Relaxed structures: Fm-3m SrF2(111) on P-3m1 SrMg2N2(0001)

3 cells of SrF2(111) on 4 of SrMg2N2(0001), with [11-2] along [11-20]; the film is strained by +1.9% and +1.9% in the plane and −1.6% along its normal. The learned potential PET-MAD placed the film on the substrate, for up to three pairs of terminations. DFT then relaxed up to 6 Å on each side of the interface, with the rest of the substrate held and the rest of the film rigid, and the same atoms of each slab alone.

The interface (36 F, 24 Mg, 24 N and 30 Sr atoms), relaxed in r2SCAN+rVV10:
114
Lattice="7.2053 0 0 -3.6027 6.24 0 0 0 51.2" pbc="T T F"
Mg 1.801 1.041 6.853
Mg 5.403 1.041 6.853
Mg -0.001 4.161 6.853
Mg 3.602 4.161 6.853
N 0 2.079 7.437
N 3.602 2.079 7.437
N -1.802 5.199 7.437
N 1.801 5.199 7.437
Sr 0.009 0.006 9.206
Sr 3.612 0.006 9.206
Sr -1.792 3.126 9.206
Sr 1.81 3.126 9.206
N 1.803 1.04 10.997
N 5.406 1.04 10.997
N 0.002 4.16 10.997
N 3.605 4.16 10.997
Mg 0 2.08 11.547
Mg 3.603 2.08 11.547
Mg -1.801 5.2 11.547
Mg 1.801 5.2 11.547
Mg 1.801 1.04 13.201
Mg 5.404 1.04 13.201
Mg 0 4.16 13.201
Mg 3.603 4.16 13.201
N 0 2.08 13.762
N 3.603 2.08 13.762
N -1.801 5.2 13.762
N 1.801 5.2 13.762
Sr 0 0 15.541
Sr 3.603 0 15.541
Sr -1.801 3.12 15.541
Sr 1.801 3.12 15.541
N 1.801 1.04 17.32
N 5.404 1.04 17.32
N 0 4.16 17.32
N 3.603 4.16 17.32
Mg 0 2.08 17.881
Mg 3.603 2.08 17.881
Mg -1.801 5.2 17.881
Mg 1.801 5.2 17.881
Mg 0 4.16 19.514
Mg 1.795 1.04 19.55
Mg 5.407 1.034 19.55
Mg 3.606 4.165 19.55
N -0.003 2.09 20.096
N 3.603 2.08 20.122
N -1.791 5.198 20.096
N 1.794 5.192 20.096
Sr 0 -0.001 21.939
Sr -1.755 3.122 21.859
Sr 1.776 3.158 21.859
Sr -0.021 6.198 21.86
N 1.836 0.972 23.595
N 5.445 1.103 23.595
N 3.527 4.163 23.594
N -0.001 4.159 23.81
Mg 3.603 2.08 23.995
Mg 0.131 2.09 24.3
Mg -1.858 5.081 24.301
Mg 1.726 5.307 24.3
F 0.926 2.069 26.343
F -2.273 4.403 26.339
F 1.344 6.004 26.341
Sr -0.002 4.158 27.105
Sr 3.599 2.077 27.17
Sr 3.6 6.238 27.219
F 2.445 0.09 27.979
F 5.898 2.071 27.977
F 2.458 4.072 27.978
F 3.6 2.077 29.649
F -0.002 4.157 29.618
F 3.6 6.237 29.651
Sr 5.997 2.088 30.442
Sr 2.393 4.148 30.442
Sr -1.192 6.236 30.442
F 1.198 2.077 31.237
F 4.801 4.157 31.237
F 1.198 6.237 31.237
F 6.003 2.079 32.919
F 2.4 4.159 32.919
F -1.203 6.239 32.919
Sr 1.199 2.079 33.718
Sr 4.802 4.159 33.718
Sr 1.199 6.239 33.718
F 3.6 2.077 34.518
F -0.003 4.157 34.518
F 3.6 6.237 34.518
F 1.199 2.079 36.2
F 4.802 4.159 36.2
F 1.199 6.239 36.2
Sr 3.601 2.079 36.999
Sr -0.002 4.159 36.999
Sr 3.601 6.239 36.999
F 6.001 2.077 37.799
F 2.399 4.157 37.799
F -1.204 6.237 37.799
F 3.601 2.079 39.481
F -0.002 4.159 39.481
F 3.601 6.239 39.481
Sr 5.998 2.079 40.283
Sr 2.396 4.159 40.283
Sr -1.207 6.239 40.283
F 1.198 2.077 41.09
F 4.801 4.157 41.09
F 1.198 6.237 41.09
F 6.004 2.076 42.744
F 2.401 4.156 42.744
F -1.202 6.236 42.744
Sr 1.198 2.074 43.546
Sr 4.801 4.154 43.546
Sr 1.198 6.234 43.546
F 3.601 2.075 44.319
F -0.002 4.155 44.319
F 3.601 6.235 44.319

The strained slab of Fm-3m SrF2(111) alone (36 F and 18 Sr atoms), relaxed in r2SCAN+rVV10:
54
Lattice="7.2053 0 0 -3.6027 6.24 0 0 0 32" pbc="T T F"
F 1.201 2.077 7.039
F 4.804 4.157 7.039
F 1.201 6.237 7.039
Sr 3.601 2.076 7.811
Sr -0.002 4.156 7.811
Sr 3.601 6.236 7.811
F 6.002 2.075 8.616
F 2.399 4.154 8.616
F -1.203 6.234 8.616
F 3.601 2.075 10.266
F -0.002 4.155 10.266
F 3.601 6.235 10.266
Sr 6.001 2.075 11.077
Sr 2.399 4.155 11.077
Sr -1.204 6.235 11.077
F 1.197 2.074 11.879
F 4.8 4.154 11.879
F 1.197 6.234 11.879
F 6.002 2.076 13.56
F 2.399 4.156 13.56
F -1.204 6.236 13.56
Sr 1.198 2.076 14.36
Sr 4.801 4.156 14.36
Sr 1.198 6.236 14.36
F 3.599 2.074 15.16
F -0.004 4.154 15.16
F 3.599 6.234 15.16
F 1.198 2.076 16.842
F 4.801 4.156 16.842
F 1.198 6.236 16.842
Sr 3.6 2.076 17.641
Sr -0.002 4.156 17.641
Sr 3.6 6.236 17.641
F 6.001 2.074 18.441
F 2.398 4.154 18.441
F -1.205 6.234 18.441
F 3.6 2.076 20.123
F -0.003 4.156 20.123
F 3.6 6.236 20.123
Sr 5.997 2.076 20.925
Sr 2.395 4.156 20.925
Sr -1.208 6.236 20.925
F 1.197 2.074 21.732
F 4.8 4.154 21.732
F 1.197 6.234 21.732
F 6.003 2.073 23.386
F 2.4 4.153 23.386
F -1.202 6.233 23.386
Sr 1.197 2.071 24.188
Sr 4.8 4.151 24.188
Sr 1.197 6.231 24.188
F 3.6 2.072 24.961
F -0.002 4.152 24.961
F 3.6 6.232 24.961
